Relaxed structures from a DFT study of Si on W's site at the 1/2⟨111⟩ edge dislocation in W (Im-3m)

They can include metastable forms and reference structures, such as a clean host or a free molecule. Learned potentials proposed many of the starting structures, and made any amorphous part.

The defect in the dipole's cell (SiW608), relaxed in PBEsol with the first 428 atoms held:
609
Lattice="39.8148 0 0 0.4843 31.2347 -2.5757 0 0 7.7272" pbc="T T T"
W 0.711 15.689 -1.291
W 3.355 15.82 -1.294
W 16.659 15.759 -1.286
W 6.01 15.929 -1.294
W 14.012 15.882 -1.284
W 8.679 15.984 -1.291
W 11.351 15.967 -1.287
W 0.592 20.234 -1.29
W 3.272 20.339 -1.292
W 16.762 20.297 -1.286
W 5.967 20.417 -1.292
W 11.377 20.444 -1.288
W 14.076 20.389 -1.286
W 8.672 20.455 -1.29
W 0.388 24.712 -1.285
W 3.152 24.807 -1.289
W 16.925 24.777 -1.291
W 5.909 24.88 -1.291
W 8.663 24.918 -1.29
W 11.415 24.911 -1.289
W 14.168 24.861 -1.289
W 22.781 28.905 -1.29
W 19.92 29.047 -1.291
W 37.164 28.962 -1.287
W 40.011 29.091 -1.287
W 3.028 29.21 -1.289
W 17.08 29.177 -1.29
W 5.849 29.31 -1.29
W 14.257 29.289 -1.29
W 8.653 29.368 -1.291
W 11.45 29.361 -1.29
W 5.374 9.097 -0.057
W 7.901 9.272 -0.063
W 0.574 0.068 -0.001
W 17.627 0.074 -0.002
W 3.426 0.197 -0.001
W 14.772 0.211 -0.003
W 6.273 0.311 -0.003
W 11.928 0.324 0
W 9.102 0.365 -0.002
W 26.237 4.12 -0.001
W 29.012 4.095 0
W 31.789 4.123 0.001
W 23.455 4.192 0
W 34.573 4.195 0
W 20.657 4.295 0.002
W 37.372 4.295 -0.003
W 0.37 4.408 -0.006
W 17.84 4.415 0.005
W 3.21 4.536 -0.01
W 14.991 4.553 0.006
W 6.105 4.687 -0.01
W 12.079 4.715 -0.001
W 9.093 4.819 0
W 23.569 8.638 -0.002
W 26.292 8.576 -0.002
W 29.019 8.553 -0.001
W 31.748 8.574 0.001
W 34.474 8.634 0.002
W 20.855 8.729 0.001
W 37.193 8.722 -0.002
W 18.154 8.838 0.008
W 39.901 8.827 -0.008
W 2.76 8.949 -0.023
W 15.489 8.968 0.026
W 10.375 9.293 0.041
W 18.364 13.384 -0.001
W 39.701 13.363 0
W 2.523 13.502 -0.004
W 15.731 13.528 0.002
W 5.157 13.643 -0.005
W 7.801 13.742 -0.004
W 13.098 13.666 0.002
W 10.452 13.753 0
W 2.43 18.047 -0.005
W 5.097 18.148 -0.005
W 15.82 18.071 0.002
W 7.779 18.21 -0.003
W 10.468 18.217 0
W 13.151 18.166 0.002
W 2.308 22.552 -0.002
W 5.031 22.632 -0.004
W 15.933 22.578 -0.001
W 7.758 22.681 -0.003
W 10.486 22.687 -0.001
W 13.212 22.651 0
W 18.875 26.91 -0.005
W 39.164 26.873 0.003
W 2.158 26.983 0
W 16.072 27.02 -0.002
W 4.952 27.076 -0.002
W 7.733 27.134 -0.003
W 10.508 27.145 -0.002
W 13.285 27.104 -0.001
W 27.611 30.897 -0.001
W 30.434 30.887 0.001
W 24.773 30.992 0
W 33.269 30.965 0
W 21.919 31.124 0
W 36.119 31.087 -0.002
W 38.972 31.217 -0.001
W 12.895 9.13 0.063
W 7.845 6.914 1.249
W 25.276 1.925 1.288
W 28.078 1.872 1.288
W 30.875 1.887 1.288
W 22.458 2.027 1.288
W 33.685 1.962 1.288
W 36.509 2.071 1.286
W 19.623 2.152 1.289
W 39.346 2.193 1.285
W 2.385 2.325 1.284
W 16.77 2.29 1.288
W 13.895 2.44 1.286
W 5.261 2.468 1.286
W 8.141 2.579 1.282
W 11.014 2.568 1.288
W 28.098 6.325 1.287
W 30.85 6.332 1.288
W 22.591 6.436 1.289
W 25.346 6.362 1.287
W 33.605 6.383 1.288
W 19.829 6.534 1.292
W 36.365 6.465 1.286
W 17.058 6.646 1.3
W 39.13 6.564 1.281
W 2.091 6.674 1.271
W 4.908 6.789 1.259
W 14.248 6.765 1.31
W 11.331 6.902 1.325
W 36.219 10.936 1.29
W 20.054 11.022 1.287
W 38.894 11.047 1.287
W 17.401 11.149 1.293
W 1.731 11.175 1.279
W 4.355 11.326 1.27
W 14.775 11.3 1.302
W 6.958 11.479 1.267
W 9.565 11.543 1.288
W 12.173 11.461 1.306
W 1.592 15.734 1.284
W 17.539 15.714 1.289
W 14.896 15.844 1.292
W 4.239 15.86 1.281
W 12.24 15.945 1.29
W 6.899 15.955 1.283
W 9.57 15.986 1.287
W 1.483 20.271 1.284
W 17.653 20.261 1.288
W 4.169 20.369 1.283
W 6.868 20.435 1.285
W 12.278 20.431 1.289
W 14.973 20.361 1.29
W 9.574 20.457 1.287
W 1.309 24.746 1.289
W 17.845 24.745 1.283
W 4.072 24.835 1.286
W 15.086 24.836 1.286
W 6.828 24.898 1.285
W 9.58 24.921 1.286
W 12.332 24.899 1.287
W 35.253 28.87 1.289
W 20.871 29.001 1.285
W 38.115 29.006 1.289
W 1.141 29.131 1.288
W 18.025 29.135 1.285
W 3.97 29.246 1.286
W 6.786 29.336 1.285
W 12.383 29.343 1.285
W 15.196 29.255 1.286
W 9.586 29.374 1.285
W 3.644 8.994 2.544
W 6.228 9.16 2.504
W 8.746 9.3 2.54
W 18.579 0.028 2.575
W 1.525 0.112 2.575
W 4.377 0.238 2.574
W 15.724 0.166 2.573
W 7.218 0.338 2.571
W 12.874 0.291 2.574
W 10.042 0.362 2.574
W 27.163 4.106 2.575
W 29.937 4.099 2.576
W 32.716 4.143 2.576
W 24.384 4.164 2.575
W 35.505 4.226 2.575
W 21.591 4.258 2.577
W 38.308 4.331 2.572
W 1.313 4.449 2.568
W 18.781 4.373 2.579
W 15.946 4.505 2.583
W 4.167 4.583 2.566
W 7.089 4.737 2.574
W 13.058 4.661 2.581
W 10.076 4.81 2.566
W 24.476 8.614 2.573
W 27.2 8.563 2.574
W 29.928 8.555 2.576
W 32.656 8.59 2.577
W 21.758 8.696 2.575
W 35.381 8.661 2.577
W 19.052 8.8 2.581
W 38.098 8.755 2.572
W 0.982 8.865 2.564
W 16.375 8.921 2.593
W 13.754 9.07 2.625
W 11.222 9.255 2.642
W 19.244 13.339 2.574
W 37.936 13.276 2.577
W 0.766 13.408 2.574
W 16.608 13.479 2.577
W 3.401 13.55 2.571
W 13.976 13.623 2.578
W 6.037 13.683 2.571
W 11.336 13.732 2.577
W 8.685 13.758 2.573
W 0.66 17.966 2.572
W 16.705 18.033 2.577
W 3.317 18.084 2.57
W 14.043 18.138 2.578
W 5.99 18.174 2.571
W 8.675 18.219 2.573
W 11.364 18.205 2.576
W 0.498 22.487 2.577
W 16.838 22.548 2.574
W 3.215 22.581 2.572
W 14.12 22.63 2.576
W 5.939 22.653 2.572
W 8.667 22.688 2.573
W 11.395 22.68 2.575
W 19.814 26.871 2.57
W 40.102 26.911 2.577
W 3.09 27.016 2.574
W 17.005 26.986 2.572
W 5.88 27.1 2.573
W 8.658 27.144 2.573
W 11.433 27.137 2.574
W 14.212 27.08 2.574
W 28.553 30.881 2.576
W 31.377 30.904 2.578
W 25.72 30.953 2.575
W 34.218 31.004 2.575
W 22.871 31.078 2.576
W 37.07 31.13 2.574
W 20.015 31.216 2.575
W 3.022 6.712 3.841
W 5.87 6.835 3.829
W 5.223 11.382 3.842
W 7.826 11.514 3.846
W 26.212 1.9 3.864
W 29.01 1.869 3.864
W 31.81 1.906 3.864
W 23.399 1.989 3.863
W 34.625 1.996 3.863
W 20.57 2.109 3.864
W 37.454 2.111 3.861
W 0.48 2.236 3.86
W 17.724 2.243 3.864
W 3.342 2.372 3.86
W 14.856 2.39 3.862
W 6.223 2.512 3.862
W 11.973 2.532 3.86
W 9.099 2.584 3.859
W 26.263 6.345 3.862
W 29.015 6.322 3.863
W 31.768 6.345 3.864
W 23.51 6.408 3.863
W 34.524 6.407 3.863
W 20.75 6.499 3.866
W 37.286 6.497 3.86
W 0.238 6.599 3.854
W 17.984 6.607 3.872
W 15.193 6.724 3.884
W 8.96 6.919 3.85
W 12.319 6.864 3.899
W 20.943 10.983 3.861
W 37.113 10.971 3.865
W 18.283 11.105 3.866
W 39.78 11.088 3.86
W 2.609 11.222 3.852
W 15.648 11.246 3.874
W 13.041 11.413 3.883
W 10.437 11.53 3.874
W 39.646 15.643 3.862
W 18.419 15.668 3.863
W 2.473 15.778 3.858
W 15.778 15.802 3.867
W 5.124 15.897 3.857
W 13.127 15.916 3.867
W 7.788 15.974 3.86
W 10.46 15.981 3.864
W 2.377 20.306 3.859
W 15.868 20.331 3.865
W 5.068 20.395 3.859
W 7.77 20.447 3.861
W 13.178 20.412 3.865
W 10.476 20.453 3.863
W 18.767 24.71 3.857
W 39.28 24.678 3.868
W 2.231 24.778 3.863
W 16.005 24.808 3.861
W 4.99 24.859 3.861
W 7.746 24.911 3.861
W 10.498 24.919 3.862
W 13.25 24.882 3.862
W 36.209 28.917 3.865
W 21.824 28.954 3.861
W 39.063 29.049 3.864
W 18.971 29.092 3.86
W 2.086 29.171 3.863
W 16.137 29.217 3.861
W 4.91 29.28 3.861
W 13.319 29.319 3.861
W 7.72 29.356 3.861
W 10.518 29.371 3.861
W 16.676 0.12 5.149
W 5.325 0.277 5.149
W 13.822 0.253 5.149
W 8.161 0.356 5.148
W 36.438 4.259 5.149
W 39.246 4.369 5.146
W 2.259 4.491 5.142
W 5.133 4.634 5.141
W 11.078 4.768 5.137
W 25.384 8.593 5.149
W 39.001 8.79 5.146
W 1.873 8.905 5.135
W 4.513 9.043 5.108
W 7.064 9.223 5.073
W 20.125 13.295 5.148
W 1.645 13.455 5.149
W 4.278 13.598 5.146
W 6.918 13.717 5.147
W 1.544 18.008 5.147
W 4.206 18.118 5.146
W 6.884 18.195 5.147
W 17.742 22.515 5.148
W 4.122 22.608 5.147
W 6.848 22.669 5.148
W 20.755 26.829 5.144
W 17.939 26.949 5.147
W 6.806 27.119 5.148
W 9.583 27.148 5.149
W 15.141 27.052 5.149
W 39.438 0.025 5.15
W 2.475 0.155 5.151
W 10.984 0.347 5.151
W 25.311 4.14 5.151
W 28.088 4.098 5.151
W 30.863 4.108 5.152
W 22.524 4.224 5.152
W 33.644 4.167 5.151
W 19.72 4.334 5.154
W 16.896 4.459 5.158
W 14.028 4.606 5.156
W 8.095 4.783 5.159
W 28.11 8.556 5.15
W 30.838 8.562 5.152
W 33.565 8.611 5.153
W 22.663 8.666 5.15
W 36.287 8.69 5.151
W 19.952 8.763 5.154
W 17.263 8.878 5.163
W 14.616 9.017 5.187
W 12.057 9.2 5.225
W 9.556 9.3 5.156
W 38.819 13.319 5.152
W 17.486 13.431 5.151
W 14.854 13.577 5.154
W 12.218 13.703 5.154
W 9.568 13.762 5.15
W 17.589 17.992 5.153
W 14.932 18.106 5.154
W 9.572 18.221 5.15
W 12.259 18.189 5.153
W 1.403 22.52 5.151
W 15.027 22.606 5.151
W 9.577 22.69 5.15
W 12.304 22.668 5.151
W 38.225 26.834 5.155
W 1.223 26.947 5.152
W 4.022 27.047 5.15
W 12.358 27.123 5.15
W 26.667 30.92 5.15
W 29.493 30.878 5.151
W 32.322 30.931 5.152
W 23.822 31.034 5.152
W 35.168 31.045 5.15
W 20.968 31.17 5.151
W 38.021 31.173 5.15
W 27.145 1.883 6.44
W 29.943 1.875 6.44
W 32.746 1.932 6.439
W 24.338 1.955 6.439
W 35.567 2.032 6.438
W 21.515 2.067 6.44
W 18.675 2.197 6.44
W 38.399 2.151 6.436
W 1.431 2.28 6.436
W 15.814 2.339 6.439
W 4.301 2.42 6.437
W 12.933 2.49 6.436
W 7.182 2.55 6.436
W 10.057 2.582 6.439
W 27.181 6.332 6.438
W 29.933 6.325 6.439
W 24.428 6.383 6.439
W 32.686 6.362 6.44
W 35.444 6.435 6.438
W 21.671 6.467 6.441
W 38.208 6.53 6.435
W 1.163 6.636 6.426
W 18.907 6.569 6.446
W 3.961 6.749 6.413
W 6.849 6.882 6.393
W 21.835 10.947 6.436
W 38.005 11.008 6.439
W 0.849 11.131 6.433
W 19.167 11.063 6.44
W 16.523 11.196 6.447
W 3.483 11.273 6.424
W 6.089 11.435 6.417
W 8.694 11.537 6.429
W 16.128 6.685 6.456
W 13.293 6.811 6.466
W 10.273 6.922 6.451
W 13.906 11.357 6.457
W 11.304 11.501 6.455
W 19.299 15.622 -1.289
W 27.309 19.741 -1.324
W 29.905 19.704 -1.274
W 32.496 19.811 -1.26
W 24.698 19.889 -1.309
W 22.08 20.048 -1.303
W 35.105 19.972 -1.274
W 37.744 20.112 -1.282
W 19.43 20.182 -1.29
W 28.301 24.298 -1.31
W 25.3 24.431 -1.318
W 34.635 24.494 -1.262
W 22.468 24.558 -1.308
W 37.432 24.605 -1.277
W 19.689 24.674 -1.297
W 28.538 28.657 -1.29
W 31.411 28.69 -1.286
W 25.665 28.751 -1.287
W 34.294 28.821 -1.287
W 31.747 24.348 -1.247
W 26.542 22.045 -0.083
W 29.024 13.029 -0.001
W 23.666 13.14 -0.004
W 26.338 13.057 -0.002
W 31.712 13.05 0.001
W 34.388 13.127 0.002
W 37.052 13.236 0.002
W 21.008 13.253 -0.003
W 26.38 17.54 -0.006
W 29.028 17.483 -0.001
W 31.677 17.527 0.005
W 34.313 17.648 0.006
W 23.746 17.67 -0.007
W 21.114 17.814 -0.003
W 36.948 17.789 0.002
W 18.473 17.949 0.001
W 39.591 17.923 -0.002
W 29.037 21.943 -0.007
W 23.983 22.227 -0.042
W 34.077 22.2 0.045
W 36.719 22.336 0.016
W 21.336 22.366 -0.015
W 18.646 22.48 -0.005
W 39.409 22.451 0.004
W 27.522 26.467 0.014
W 30.5 26.453 -0.012
W 24.57 26.637 -0.007
W 33.461 26.607 0.008
W 21.7 26.785 -0.009
W 36.337 26.751 0.009
W 31.524 22.022 0.084
W 25.419 10.834 1.284
W 28.121 10.791 1.287
W 30.826 10.798 1.288
W 33.529 10.848 1.291
W 22.728 10.914 1.284
W 25.477 15.339 1.283
W 28.134 15.265 1.283
W 30.805 15.275 1.292
W 22.821 15.444 1.282
W 33.469 15.351 1.294
W 36.121 15.467 1.291
W 20.179 15.577 1.285
W 38.764 15.599 1.288
W 28.155 19.712 1.271
W 30.751 19.728 1.321
W 25.564 19.832 1.259
W 33.363 19.864 1.309
W 22.955 19.999 1.274
W 35.98 20.021 1.303
W 20.316 20.139 1.282
W 38.629 20.154 1.289
W 29.678 24.299 1.308
W 26.278 24.368 1.252
W 32.731 24.407 1.321
W 23.404 24.52 1.264
W 35.573 24.53 1.309
W 20.613 24.637 1.277
W 38.357 24.642 1.296
W 26.625 28.709 1.288
W 29.498 28.654 1.291
W 32.371 28.728 1.288
W 23.741 28.853 1.287
W 27.379 21.972 2.502
W 24.848 22.178 2.518
W 27.233 13.041 2.573
W 29.921 13.029 2.576
W 24.554 13.109 2.572
W 32.604 13.073 2.577
W 21.892 13.213 2.572
W 35.278 13.16 2.578
W 27.274 17.532 2.58
W 29.909 17.482 2.577
W 24.624 17.621 2.567
W 32.553 17.567 2.58
W 35.189 17.697 2.582
W 21.994 17.769 2.573
W 37.828 17.834 2.576
W 19.353 17.904 2.575
W 29.842 21.924 2.624
W 32.351 22.084 2.65
W 34.943 22.246 2.61
W 22.226 22.32 2.556
W 19.545 22.444 2.568
W 37.611 22.377 2.587
W 28.523 26.421 2.582
W 31.507 26.501 2.58
W 25.539 26.58 2.567
W 22.65 26.738 2.567
W 34.428 26.66 2.585
W 37.282 26.793 2.582
W 26.437 19.781 3.838
W 23.834 19.945 3.843
W 27.264 24.332 3.823
W 24.349 24.478 3.838
W 21.539 24.598 3.848
W 26.318 10.815 3.861
W 29.022 10.789 3.863
W 31.727 10.81 3.864
W 23.624 10.884 3.859
W 34.425 10.876 3.866
W 26.358 15.301 3.857
W 29.026 15.26 3.863
W 31.697 15.291 3.869
W 23.703 15.404 3.857
W 34.354 15.387 3.869
W 21.059 15.532 3.86
W 37.003 15.511 3.866
Si 29.029 19.678 3.862
W 31.623 19.762 3.888
W 34.226 19.919 3.884
W 21.197 20.095 3.856
W 36.862 20.068 3.871
W 18.546 20.221 3.862
W 39.513 20.194 3.864
W 30.757 24.318 3.903
W 33.686 24.453 3.891
W 36.504 24.567 3.88
W 27.583 28.671 3.86
W 30.453 28.659 3.869
W 24.702 28.802 3.863
W 33.333 28.774 3.865
W 25.447 13.083 5.149
W 22.777 13.175 5.148
W 28.147 17.487 5.15
W 30.783 17.52 5.147
W 25.505 17.584 5.146
W 22.871 17.721 5.144
W 28.223 21.931 5.094
W 25.714 22.112 5.081
W 23.114 22.274 5.12
W 20.444 22.405 5.14
W 29.502 26.412 5.149
W 26.519 26.522 5.147
W 23.605 26.691 5.143
W 28.128 13.032 5.15
W 30.817 13.036 5.153
W 33.498 13.098 5.153
W 36.166 13.197 5.154
W 33.434 17.602 5.159
W 36.068 17.745 5.154
W 20.234 17.86 5.15
W 38.71 17.879 5.151
W 30.683 21.952 5.218
W 33.212 22.152 5.213
W 35.829 22.292 5.173
W 38.509 22.415 5.159
W 32.49 26.555 5.161
W 35.385 26.706 5.16
W 27.219 10.801 6.438
W 29.923 10.79 6.439
W 32.628 10.828 6.441
W 24.519 10.855 6.435
W 35.323 10.905 6.442
W 27.248 15.282 6.434
W 29.918 15.261 6.443
W 32.578 15.325 6.443
W 24.588 15.366 6.433
W 35.238 15.425 6.444
W 21.939 15.487 6.434
W 37.883 15.555 6.441
